Relaxed crystal structures

BaCdO2 (Pnma), relaxed in PBE:
{"group": "Pnma", "cell": {"a": 6.227, "b": 3.689, "c": 12.136}, "sites": [["Ba", "4c", 0.6034, 0.75, 0.3561], ["Cd", "4c", 0.095, 0.25, 0.3941], ["O", "4c", 0.3608, 0.25, 0.2471], ["O", "4c", 0.2246, 0.75, 0.4816]]}

K2CdO2 (Pbcn), relaxed in PBE:
{"group": "Pbcn", "cell": {"a": 10.133, "b": 6.268, "c": 6.282}, "sites": [["K", "8d", 0.344, 0.1032, 0.109], ["Cd", "4c", 0, 0.0383, 0.25], ["O", "8d", 0.0988, 0.2003, -0.0195]]}

Ca4As2O (I4/mmm), relaxed in PBE:
{"group": "I4/mmm", "cell": {"a": 4.559, "c": 15.476}, "sites": [["Ca", "4c", 0, 0.5, 0], ["Ca", "4e", 0, 0, 0.1718], ["As", "4e", 0, 0, 0.3628], ["O", "2a", 0, 0, 0]]}

MgAs2O6 (P42/mnm), relaxed in PBE:
{"group": "P4_2/mnm", "cell": {"a": 4.508, "c": 8.71}, "sites": [["Mg", "2a", 0, 0, 0], ["As", "4e", 0, 0, 0.3314], ["O", "4f", 0.3178, 0.3178, 0], ["O", "8j", 0.299, 0.299, 0.3229]]}

MgAs2O6 (P-31m), relaxed in PBE:
{"group": "P-31m", "cell": {"a": 4.836, "c": 4.625}, "sites": [["Mg", "1a", 0, 0, 0], ["As", "2d", "1/3", "2/3", 0.5], ["O", "6k", 0.3636, 0, 0.2773]]}

Na2CdO2 (Pbcn), relaxed in PBE:
{"group": "Pbcn", "cell": {"a": 8.694, "b": 5.808, "c": 6.057}, "sites": [["Na", "8d", 0.3479, 0.0988, 0.1102], ["Cd", "4c", 0, 0.0488, 0.25], ["O", "8d", 0.1085, 0.2292, -0.0292]]}

Cd2SiO4 (I-42d), relaxed in PBE:
{"group": "I-42d", "cell": {"a": 7.643, "c": 6.836}, "sites": [["Cd", "8d", 0.192, 0.25, 0.125], ["Si", "4b", 0, 0, 0.5], ["O", "16e", 0.318, 0.5115, 0.131]]}
